Relaxed structures from a DFT study of Co(CO)3(NO) adsorbed on bare anatase TiO2(101)

They can include metastable forms and reference structures, such as a clean host or a free molecule. Learned potentials proposed many of the starting structures, and made any amorphous part.

A slab (C3CoNO100Ti48), relaxed in r2SCAN+rVV10 with the first 36 atoms held:
153
Lattice="11.3252 0 0 0 10.2475 0 0 0 34" pbc="T T F"
O 3.773 1.525 5
O 7.548 1.525 5
O 11.323 1.525 5
O 1.885 6.649 5
O 5.661 6.649 5
O 9.436 6.649 5
O 1.886 3.627 5.66
O 5.661 3.627 5.66
O 9.436 3.627 5.66
O 3.773 8.751 5.66
O 7.548 8.751 5.66
O 11.323 8.751 5.66
Ti 3.774 3.12 5.878
Ti 7.549 3.12 5.878
Ti 11.324 3.12 5.878
Ti 1.886 8.243 5.878
Ti 5.661 8.243 5.878
Ti 9.436 8.243 5.878
Ti 3.773 0.345 6.408
Ti 7.548 0.345 6.408
Ti 11.323 0.345 6.408
O 3.773 5.083 6.402
O 7.548 5.083 6.402
O 11.323 5.083 6.402
Ti 1.885 5.469 6.408
Ti 5.66 5.469 6.408
Ti 9.435 5.469 6.408
O 1.886 10.207 6.402
O 5.661 10.207 6.402
O 9.436 10.207 6.402
O 3.773 2.171 7.378
O 7.549 2.171 7.378
O 11.324 2.171 7.378
O 1.886 7.295 7.378
O 5.661 7.295 7.378
O 9.436 7.295 7.378
O 7.549 10.165 8.45
O 11.324 10.165 8.45
O 1.887 5.037 8.454
O 5.66 5.037 8.454
O 9.436 5.039 8.451
O 3.774 10.165 8.45
Ti -0.001 1.671 9.32
Ti 3.774 1.671 9.32
Ti 7.548 1.671 9.32
Ti 1.886 6.788 9.322
Ti 5.662 6.788 9.322
Ti 9.436 6.793 9.321
O 1.887 2.07 9.371
O 5.661 2.07 9.371
O 9.436 2.071 9.37
O -0.001 7.191 9.37
O 3.774 7.19 9.371
O 7.548 7.191 9.37
O -0.001 3.564 9.948
O 3.774 3.564 9.95
O 7.548 3.564 9.948
O 1.887 8.688 9.938
O 5.661 8.688 9.938
O 9.436 8.688 9.939
Ti 1.886 3.949 10
Ti 5.661 3.949 10
Ti 9.436 3.952 9.991
Ti 0 9.073 9.987
Ti 3.774 9.071 9.987
Ti 7.548 9.073 9.987
O 0.001 0.609 10.843
O 3.774 0.61 10.844
O 7.547 0.61 10.843
O 1.886 5.729 10.847
O 5.662 5.729 10.847
O 9.437 5.733 10.843
O 1.889 3.522 11.974
O 5.66 3.522 11.973
O 9.437 3.528 11.961
O 0.001 8.652 11.953
O 3.774 8.652 11.951
O 7.548 8.652 11.953
Ti 0.001 0.191 12.807
Ti 3.774 0.193 12.803
Ti 7.548 0.191 12.807
Ti 1.886 5.301 12.818
Ti 5.663 5.301 12.818
Ti 9.437 5.311 12.815
O 1.887 0.576 12.866
O 5.661 0.576 12.865
O 9.437 0.581 12.854
O 0 5.693 12.86
O 3.774 5.691 12.86
O 7.548 5.693 12.86
O 0.001 2.066 13.446
O 7.548 2.066 13.447
O 1.887 7.19 13.428
O 5.662 7.19 13.428
O 9.437 7.192 13.427
O 3.774 2.063 13.455
Ti 1.887 2.466 13.512
Ti 5.662 2.466 13.512
Ti 9.437 2.469 13.484
Ti 0.001 7.591 13.474
Ti 3.774 7.585 13.47
Ti 7.548 7.591 13.474
O 3.775 9.342 14.338
O 7.554 9.344 14.341
O 11.32 9.344 14.341
O 1.887 4.224 14.363
O 5.662 4.224 14.363
O 9.437 4.23 14.354
O 9.438 1.988 15.423
O 0 7.097 15.423
O 3.775 7.092 15.416
O 7.55 7.097 15.423
O 1.89 1.974 15.464
O 5.659 1.974 15.464
Ti 1.889 3.801 16.411
Ti 5.66 3.801 16.41
Ti 9.437 3.81 16.397
O 0.001 4.198 16.401
O 3.775 4.2 16.403
O 7.548 4.199 16.401
Ti 0.002 8.933 16.374
Ti 3.775 8.949 16.352
Ti 7.549 8.934 16.373
O 1.887 9.33 16.363
O 5.664 9.33 16.364
O 9.438 9.31 16.378
Ti 9.438 1.029 16.913
Ti 0.003 6.158 16.927
Ti 3.775 6.162 16.924
Ti 7.547 6.158 16.927
Ti 1.879 1.024 16.98
Ti 5.672 1.025 16.981
O 7.564 0.53 17.116
O 11.312 0.528 17.119
O 3.775 0.518 17.159
O 1.89 5.656 17.161
O 5.66 5.657 17.16
O 9.437 5.655 17.156
O 1.887 2.641 17.831
O 5.663 2.643 17.83
O 9.438 2.625 17.8
O 0.014 7.762 17.797
O 3.774 7.781 17.782
O 7.535 7.763 17.797
O 1.74 10.187 19.296
O 5.824 10.219 19.294
C 2.493 9.699 20.01
C 5.078 9.723 20.011
O 3.839 6.213 20.352
C 3.818 7.322 20.61
Co 3.793 9.068 21.025
N 3.79 9.442 22.622
O 3.79 9.73 23.735

A slab (C3CoNO100Ti48), relaxed in r2SCAN+rVV10 with the first 36 atoms held:
153
Lattice="11.3252 0 0 0 10.2475 0 0 0 34" pbc="T T F"
O 3.773 1.525 5
O 7.548 1.525 5
O 11.323 1.525 5
O 1.885 6.649 5
O 5.661 6.649 5
O 9.436 6.649 5
O 1.886 3.627 5.66
O 5.661 3.627 5.66
O 9.436 3.627 5.66
O 3.773 8.751 5.66
O 7.548 8.751 5.66
O 11.323 8.751 5.66
Ti 3.774 3.12 5.878
Ti 7.549 3.12 5.878
Ti 11.324 3.12 5.878
Ti 1.886 8.243 5.878
Ti 5.661 8.243 5.878
Ti 9.436 8.243 5.878
Ti 3.773 0.345 6.408
Ti 7.548 0.345 6.408
Ti 11.323 0.345 6.408
O 3.773 5.083 6.402
O 7.548 5.083 6.402
O 11.323 5.083 6.402
Ti 1.885 5.469 6.408
Ti 5.66 5.469 6.408
Ti 9.435 5.469 6.408
O 1.886 10.207 6.402
O 5.661 10.207 6.402
O 9.436 10.207 6.402
O 3.773 2.171 7.378
O 7.549 2.171 7.378
O 11.324 2.171 7.378
O 1.886 7.295 7.378
O 5.661 7.295 7.378
O 9.436 7.295 7.378
O 11.323 10.164 8.45
O 1.886 5.04 8.45
O 5.661 5.039 8.453
O 9.435 5.04 8.45
O 3.774 10.163 8.452
O 7.548 10.163 8.452
Ti 3.774 1.667 9.321
Ti 7.548 1.667 9.321
Ti 11.324 1.67 9.32
Ti 1.886 6.793 9.321
Ti 5.661 6.79 9.322
Ti 9.436 6.793 9.321
O 1.887 2.069 9.37
O 5.661 2.068 9.371
O 9.435 2.069 9.37
O 3.774 7.192 9.371
O 7.548 7.192 9.371
O 11.323 7.193 9.37
O 3.774 3.564 9.944
O 7.548 3.564 9.944
O 11.323 3.565 9.943
O 1.886 8.688 9.943
O 5.661 8.687 9.943
O 9.436 8.688 9.943
Ti 1.887 3.95 9.989
Ti 5.661 3.95 9.995
Ti 9.435 3.95 9.989
Ti 3.774 9.072 9.993
Ti 7.548 9.072 9.993
Ti 11.323 9.074 9.988
O 3.775 0.607 10.846
O 7.546 0.607 10.846
O 11.323 0.609 10.842
O 1.886 5.731 10.844
O 5.661 5.73 10.847
O 9.435 5.731 10.844
O 1.888 3.525 11.958
O 5.661 3.523 11.967
O 9.434 3.525 11.958
O 3.776 8.648 11.962
O 7.546 8.648 11.962
O 11.323 8.653 11.955
Ti 3.775 0.184 12.811
Ti 7.547 0.184 12.811
Ti 11.323 0.189 12.81
Ti 1.886 5.309 12.811
Ti 5.661 5.305 12.817
Ti 9.435 5.309 12.811
O 1.887 0.573 12.857
O 5.661 0.571 12.867
O 9.435 0.573 12.857
O 3.774 5.694 12.863
O 7.548 5.694 12.863
O 11.323 5.696 12.858
O 3.775 2.064 13.443
O 7.547 2.064 13.443
O 11.323 2.067 13.435
O 1.886 7.19 13.433
O 5.661 7.187 13.441
O 9.435 7.19 13.433
Ti 1.887 2.466 13.482
Ti 5.661 2.466 13.497
Ti 9.434 2.466 13.482
Ti 3.774 7.587 13.491
Ti 7.548 7.587 13.491
Ti 11.323 7.592 13.476
O 1.886 4.22 14.348
O 9.435 4.22 14.348
O 11.323 9.35 14.346
O 5.661 4.22 14.358
O 3.772 9.343 14.351
O 7.55 9.343 14.351
O 1.884 1.972 15.43
O 9.437 1.972 15.43
O 3.773 7.09 15.438
O 7.548 7.09 15.438
O 11.323 7.106 15.417
O 5.661 1.971 15.451
Ti 1.885 3.802 16.388
Ti 5.661 3.806 16.404
Ti 9.436 3.802 16.388
O 3.774 4.197 16.392
O 7.548 4.197 16.392
O 11.323 4.185 16.385
Ti 3.774 8.932 16.383
Ti 7.547 8.932 16.383
Ti 11.323 8.93 16.387
O 1.885 9.321 16.383
O 5.661 9.324 16.384
O 9.437 9.321 16.383
Ti 1.885 1.027 16.932
Ti 9.436 1.027 16.932
Ti 3.764 6.146 16.949
Ti 7.558 6.146 16.949
Ti 11.323 6.151 16.91
Ti 5.661 1.027 16.958
O 1.875 5.653 17.118
O 9.446 5.652 17.118
O 3.77 0.522 17.16
O 7.551 0.522 17.16
O 11.323 0.52 17.162
O 5.661 5.652 17.16
O 1.887 2.63 17.803
O 5.661 2.637 17.822
O 9.435 2.63 17.803
O 11.323 7.748 17.794
O 3.773 7.77 17.802
O 7.549 7.77 17.802
O 3.604 5.374 19.474
O 7.718 5.376 19.477
O 5.66 9.451 19.597
C 4.361 5.97 20.099
C 6.961 5.971 20.101
C 5.66 8.421 20.086
Co 5.659 6.834 20.926
N 5.656 6.916 22.565
O 5.652 6.948 23.714

A slab (C3CoNO100Ti48), relaxed in r2SCAN+rVV10 with the first 36 atoms held:
153
Lattice="11.3252 0 0 0 10.2475 0 0 0 34" pbc="T T F"
O 3.773 1.525 5
O 7.548 1.525 5
O 11.323 1.525 5
O 1.885 6.649 5
O 5.661 6.649 5
O 9.436 6.649 5
O 1.886 3.627 5.66
O 5.661 3.627 5.66
O 9.436 3.627 5.66
O 3.773 8.751 5.66
O 7.548 8.751 5.66
O 11.323 8.751 5.66
Ti 3.774 3.12 5.878
Ti 7.549 3.12 5.878
Ti 11.324 3.12 5.878
Ti 1.886 8.243 5.878
Ti 5.661 8.243 5.878
Ti 9.436 8.243 5.878
Ti 3.773 0.345 6.408
Ti 7.548 0.345 6.408
Ti 11.323 0.345 6.408
O 3.773 5.083 6.402
O 7.548 5.083 6.402
O 11.323 5.083 6.402
Ti 1.885 5.469 6.408
Ti 5.66 5.469 6.408
Ti 9.435 5.469 6.408
O 1.886 10.207 6.402
O 5.661 10.207 6.402
O 9.436 10.207 6.402
O 3.773 2.171 7.378
O 7.549 2.171 7.378
O 11.324 2.171 7.378
O 1.886 7.295 7.378
O 5.661 7.295 7.378
O 9.436 7.295 7.378
O 1.886 5.04 8.449
O 5.661 5.04 8.452
O 9.435 5.04 8.452
O 3.774 10.163 8.451
O 7.548 10.162 8.454
O 11.323 10.163 8.451
Ti 3.774 1.669 9.321
Ti 7.548 1.666 9.322
Ti 11.323 1.669 9.321
Ti 1.886 6.794 9.321
Ti 5.662 6.791 9.321
Ti 9.435 6.791 9.321
O 1.886 2.069 9.37
O 5.661 2.068 9.371
O 9.436 2.068 9.372
O 3.774 7.193 9.37
O 7.548 7.192 9.371
O 11.323 7.193 9.37
O 3.774 3.564 9.942
O 7.548 3.564 9.943
O 11.323 3.564 9.942
O 1.886 8.688 9.943
O 5.662 8.688 9.945
O 9.435 8.688 9.945
Ti 5.662 3.949 9.993
Ti 9.435 3.948 9.993
Ti 1.886 3.951 9.988
Ti 3.774 9.074 9.99
Ti 7.549 9.074 9.996
Ti 11.322 9.074 9.99
O 3.774 0.608 10.844
O 7.549 0.606 10.847
O 11.323 0.608 10.844
O 1.886 5.733 10.842
O 5.663 5.731 10.846
O 9.434 5.731 10.846
O 1.886 3.529 11.955
O 5.663 3.525 11.961
O 9.434 3.525 11.961
O 3.775 8.649 11.959
O 7.549 8.647 11.969
O 11.322 8.649 11.959
Ti 3.774 0.186 12.812
Ti 7.549 0.181 12.818
Ti 11.323 0.186 12.812
Ti 1.886 5.313 12.81
Ti 5.662 5.309 12.81
Ti 9.435 5.309 12.81
O 1.886 0.573 12.859
O 5.662 0.57 12.863
O 9.436 0.57 12.862
O 3.775 5.698 12.858
O 7.548 5.695 12.867
O 11.322 5.698 12.858
O 3.774 2.066 13.433
O 7.549 2.064 13.441
O 11.323 2.066 13.433
O 1.886 7.191 13.436
O 5.662 7.188 13.444
O 9.435 7.188 13.444
Ti 1.886 2.469 13.476
Ti 5.662 2.463 13.49
Ti 9.435 2.463 13.49
Ti 3.775 7.59 13.483
Ti 7.548 7.59 13.499
Ti 11.322 7.59 13.483
O 1.886 4.227 14.345
O 5.659 4.22 14.35
O 9.438 4.22 14.35
O 3.774 9.345 14.349
O 11.323 9.345 14.349
O 7.549 9.345 14.359
O 1.886 1.983 15.418
O 5.662 1.967 15.437
O 9.436 1.966 15.437
O 0 7.097 15.431
O 3.772 7.098 15.431
O 7.549 7.097 15.453
Ti 1.886 3.808 16.387
Ti 5.662 3.811 16.38
Ti 9.435 3.811 16.381
O 0 4.199 16.381
O 3.772 4.199 16.381
O 7.549 4.203 16.381
Ti -0.001 8.928 16.389
Ti 3.774 8.928 16.389
Ti 7.549 8.931 16.406
O 1.886 9.31 16.386
O 5.662 9.322 16.393
O 9.435 9.322 16.394
Ti 1.886 1.029 16.911
Ti 5.652 1.025 16.949
Ti 9.446 1.025 16.949
Ti -0.001 6.152 16.933
Ti 3.773 6.153 16.933
Ti 7.549 6.152 16.96
O 0.009 0.531 17.12
O 3.764 0.531 17.12
O 7.549 0.53 17.162
O 1.886 5.645 17.163
O 5.658 5.647 17.16
O 9.439 5.647 17.16
O 1.886 2.627 17.795
O 5.66 2.65 17.8
O 9.437 2.65 17.8
O 3.775 7.755 17.804
O 7.549 7.762 17.824
O 11.323 7.755 17.804
O 5.497 0.269 19.489
O 9.608 0.273 19.488
O 7.552 4.355 19.572
C 6.253 0.874 20.106
C 8.852 0.876 20.106
C 7.551 3.328 20.068
Co 7.551 1.749 20.922
N 7.55 1.858 22.559
O 7.549 1.915 23.707

A slab (C3CoNO100Ti48), relaxed in r2SCAN+rVV10 with the first 36 atoms held:
153
Lattice="11.3252 0 0 0 10.2475 0 0 0 34" pbc="T T F"
O 3.773 1.525 5
O 7.548 1.525 5
O 11.323 1.525 5
O 1.885 6.649 5
O 5.661 6.649 5
O 9.436 6.649 5
O 1.886 3.627 5.66
O 5.661 3.627 5.66
O 9.436 3.627 5.66
O 3.773 8.751 5.66
O 7.548 8.751 5.66
O 11.323 8.751 5.66
Ti 3.774 3.12 5.878
Ti 7.549 3.12 5.878
Ti 11.324 3.12 5.878
Ti 1.886 8.243 5.878
Ti 5.661 8.243 5.878
Ti 9.436 8.243 5.878
Ti 3.773 0.345 6.408
Ti 7.548 0.345 6.408
Ti 11.323 0.345 6.408
O 3.773 5.083 6.402
O 7.548 5.083 6.402
O 11.323 5.083 6.402
Ti 1.885 5.469 6.408
Ti 5.66 5.469 6.408
Ti 9.435 5.469 6.408
O 1.886 10.207 6.402
O 5.661 10.207 6.402
O 9.436 10.207 6.402
O 3.773 2.171 7.378
O 7.549 2.171 7.378
O 11.324 2.171 7.378
O 1.886 7.295 7.378
O 5.661 7.295 7.378
O 9.436 7.295 7.378
O 7.548 10.164 8.45
O 11.323 10.165 8.45
O 1.886 5.038 8.454
O 5.66 5.039 8.452
O 9.436 5.039 8.451
O 3.773 10.164 8.452
Ti 3.773 1.668 9.32
Ti 7.548 1.67 9.32
Ti 11.324 1.671 9.32
Ti 1.886 6.788 9.322
Ti 5.661 6.791 9.322
Ti 9.435 6.792 9.322
O 1.886 2.07 9.371
O 5.66 2.07 9.371
O 9.436 2.07 9.37
O 3.773 7.191 9.371
O 7.548 7.192 9.37
O 11.324 7.191 9.371
O 3.773 3.564 9.947
O 7.548 3.564 9.946
O 11.324 3.564 9.947
O 1.886 8.688 9.939
O 5.66 8.688 9.94
O 9.436 8.688 9.941
Ti 1.887 3.949 9.999
Ti 5.66 3.951 9.993
Ti 9.436 3.951 9.991
Ti -0.001 9.073 9.987
Ti 3.772 9.071 9.992
Ti 7.548 9.074 9.988
O 0 0.61 10.843
O 3.771 0.608 10.845
O 7.548 0.609 10.842
O 1.886 5.729 10.848
O 5.661 5.732 10.845
O 9.435 5.731 10.844
O 1.886 3.521 11.973
O 5.658 3.526 11.963
O 9.438 3.526 11.962
O 3.772 8.648 11.959
O 0.002 8.653 11.952
O 7.545 8.652 11.956
Ti 3.772 0.186 12.805
Ti 7.547 0.189 12.809
Ti 11.324 0.192 12.807
Ti 1.886 5.301 12.818
Ti 5.66 5.309 12.816
Ti 9.434 5.309 12.814
O 1.886 0.574 12.866
O 5.659 0.576 12.858
O 9.436 0.578 12.856
O 3.772 5.693 12.862
O 7.547 5.694 12.862
O 11.324 5.693 12.859
O 7.547 2.068 13.436
O 1.885 7.188 13.436
O 5.661 7.19 13.435
O 9.434 7.192 13.422
O 3.772 2.063 13.45
O 11.324 2.064 13.45
Ti 1.887 2.465 13.51
Ti 5.659 2.468 13.488
Ti 9.435 2.469 13.487
Ti 3.772 7.585 13.489
Ti 7.548 7.593 13.479
Ti 11.324 7.589 13.47
O 3.776 9.343 14.343
O 7.549 9.347 14.345
O 11.318 9.345 14.341
O 1.886 4.22 14.363
O 5.657 4.224 14.355
O 9.436 4.225 14.354
O 5.669 1.98 15.434
O 9.426 1.976 15.434
O 3.777 7.089 15.437
O 7.555 7.099 15.427
O 11.311 7.098 15.412
O 1.885 1.971 15.466
Ti 1.886 3.801 16.408
Ti 5.658 3.809 16.399
Ti 9.434 3.802 16.399
O 3.771 4.202 16.406
O 7.548 4.195 16.394
O 11.321 4.193 16.395
Ti 3.773 8.941 16.364
Ti 7.547 8.929 16.389
Ti 11.324 8.941 16.366
O 1.883 9.33 16.363
O 5.665 9.325 16.373
O 9.433 9.322 16.376
Ti 5.664 1.03 16.932
Ti 9.431 1.026 16.932
Ti 7.551 6.154 16.929
Ti 11.319 6.155 16.91
Ti 1.886 1.024 16.983
Ti 3.776 6.158 16.96
O 3.781 0.527 17.144
O 1.873 5.662 17.139
O 5.666 5.655 17.149
O 7.548 0.519 17.167
O 11.314 0.521 17.151
O 9.436 5.648 17.156
O 1.883 2.641 17.832
O 5.659 2.632 17.807
O 9.436 2.627 17.809
O 0.002 7.763 17.785
O 3.768 7.792 17.792
O 7.548 7.756 17.802
O 1.898 9.876 19.325
O 3.604 5.511 19.462
C 1.901 8.874 19.88
N 2.913 6.227 20.063
O 10.408 6.537 20.616
C 0.172 6.861 20.687
Co 1.903 7.316 20.734
C 2.118 7.827 22.438
O 2.285 8.138 23.521
